Relaxed surfaces of Mg4SSe3 (I-42m)

Miller indices refer to the conventional cell with roughly a = 5.9 Å, c = 11.7 Å. A slab's termination, or an adsorbate's site, needn't be the most stable one. Unless it was free, the lattice is the bulk crystal's, which may come from another functional.

A (110) slab (12 Mg, 3 S and 9 Se atoms), relaxed in r2SCAN+rVV10 with the first 8 atoms held:
24
Lattice="7.1694 0 0 -2.3808 6.7625 0 0 0 24.7442" pbc="T T F"
Se 0 0 11.303
Mg 0.072 2.568 11.303
S 2.394 3.381 11.303
Mg 2.39 5.841 11.303
Mg 3.558 2.558 13.308
Se 3.585 0 13.375
Se -1.19 3.381 13.375
Mg -1.217 5.939 13.441
Se 2.483 3.319 7.029
S -2.344 6.736 7.125
Mg 0.269 2.292 7.513
Mg 2.716 5.748 7.513
Mg -1.231 5.948 9.12
Se 3.568 0.012 9.236
Mg 3.527 2.579 9.237
Se 5.962 3.393 9.236
S 7.157 0.009 15.438
Se 2.359 3.406 15.408
Mg -0.038 2.48 15.526
Mg 2.437 5.975 15.526
Mg -0.935 5.739 17.073
Mg 3.842 2.356 17.15
Se -1.111 3.332 17.669
Se 1.277 6.704 17.669

A (102) slab (20 Mg, 5 S and 15 Se atoms), relaxed in r2SCAN+rVV10:
40
Lattice="5.8593 0 0 0 16.5609 0 0 0 22.7196" pbc="T T F"
Se 2.939 2.027 7.037
Se 2.978 6.239 7.07
Se 2.949 14.506 7.057
S 2.907 10.349 7.238
Mg 1.743 4.142 7.549
Mg 1.745 8.326 7.597
Mg 1.79 12.389 7.631
Mg 1.645 16.545 7.615
Mg 4.334 1.999 9.172
Mg 4.269 10.352 9.231
Mg 4.313 14.562 9.206
Se 5.764 4.133 9.275
Mg 4.243 6.204 9.28
Se 5.766 8.27 9.324
Se 5.752 12.44 9.294
S 5.763 16.554 9.289
Mg 1.321 0.003 11.303
Se 2.867 2.062 11.307
Mg 1.431 4.196 11.333
S 2.865 6.207 11.36
Mg 1.431 8.219 11.387
Se 2.867 10.353 11.412
Mg 1.321 12.412 11.417
Se 2.853 14.488 11.36
Se 5.766 4.145 13.395
Mg 4.243 6.211 13.439
Se 5.764 8.282 13.445
S 5.763 12.421 13.43
Se 5.752 16.535 13.426
Mg 4.269 2.063 13.488
Mg 4.334 10.416 13.547
Mg 4.313 14.414 13.514
Mg 1.79 0.026 15.089
Mg 1.745 4.089 15.122
Mg 1.645 12.43 15.105
Mg 1.743 8.272 15.17
S 2.907 2.066 15.481
Se 2.978 6.175 15.65
Se 2.939 10.388 15.682
Se 2.949 14.47 15.663

A (103) slab (32 Mg, 8 S and 24 Se atoms), relaxed in r2SCAN+rVV10 with the first 22 atoms held:
64
Lattice="10.9573 0 0 3.1332 11.292 0 0 0 27.3079" pbc="T T F"
Se 8.594 0.656 11.567
Se 10.161 6.302 11.567
Mg 10.987 1.463 11.978
Mg 12.553 7.109 11.978
S 3.115 5.216 12.379
S 4.682 10.862 12.379
Mg 3.826 0.41 12.78
Mg 5.393 6.056 12.78
Se 7.028 4.131 13.191
Se 8.594 9.777 13.191
Mg 9.37 5.05 13.654
Mg 10.937 10.696 13.654
Se 10.94 3.045 14.003
Se 12.506 8.691 14.003
Mg 2.36 3.954 14.351
Mg 3.927 9.6 14.351
Se 3.894 1.96 14.814
Se 5.461 7.606 14.814
Mg 6.287 2.767 15.225
Mg 7.854 8.413 15.225
S 7.806 0.874 15.626
S 9.373 6.52 15.626
Se 10.591 5.374 7.242
Se 9.38 0.648 7.302
Mg 9.273 3.128 7.441
Se 3.809 4.842 8.159
Mg 1.806 6.35 8.175
Se 5.471 10.416 8.202
Mg 0.683 0.928 8.293
Mg 5.986 5.628 9.041
S 9.397 9.567 9.071
Mg 7.67 11.148 9.085
S 7.709 3.932 9.158
Mg 11.583 10.526 9.352
Mg 9.956 4.848 9.619
Se 13.143 8.393 9.778
Se 11.658 2.851 9.967
Mg 4.581 9.332 10.334
Mg 3.088 3.758 10.35
Se 4.652 1.764 10.753
Se 6.263 7.421 10.776
Mg 8.711 8.362 11.026
Mg 7.055 2.605 11.118
Mg 10.051 1.687 16.001
Mg 11.605 7.509 16.129
Se 2.305 5.503 16.409
Se 3.874 11.06 16.436
Mg 3.122 0.544 16.914
Mg 4.69 6.32 16.935
Se 6.299 4.307 17.275
Se 7.909 9.881 17.396
Mg 8.791 5.337 17.563
Mg 10.328 10.983 17.799
Mg 1.58 3.749 18.043
Se 10.11 3.19 18.065
Mg 3.139 9.309 18.126
Se 11.667 8.875 18.249
S 2.921 2.006 18.844
Mg 5.166 2.595 18.818
S 4.694 7.701 18.896
Mg 7.042 8.005 19.002
Mg 8.109 3.518 19.659
Se 6.967 1.303 19.888
Se 8.424 6.093 19.927
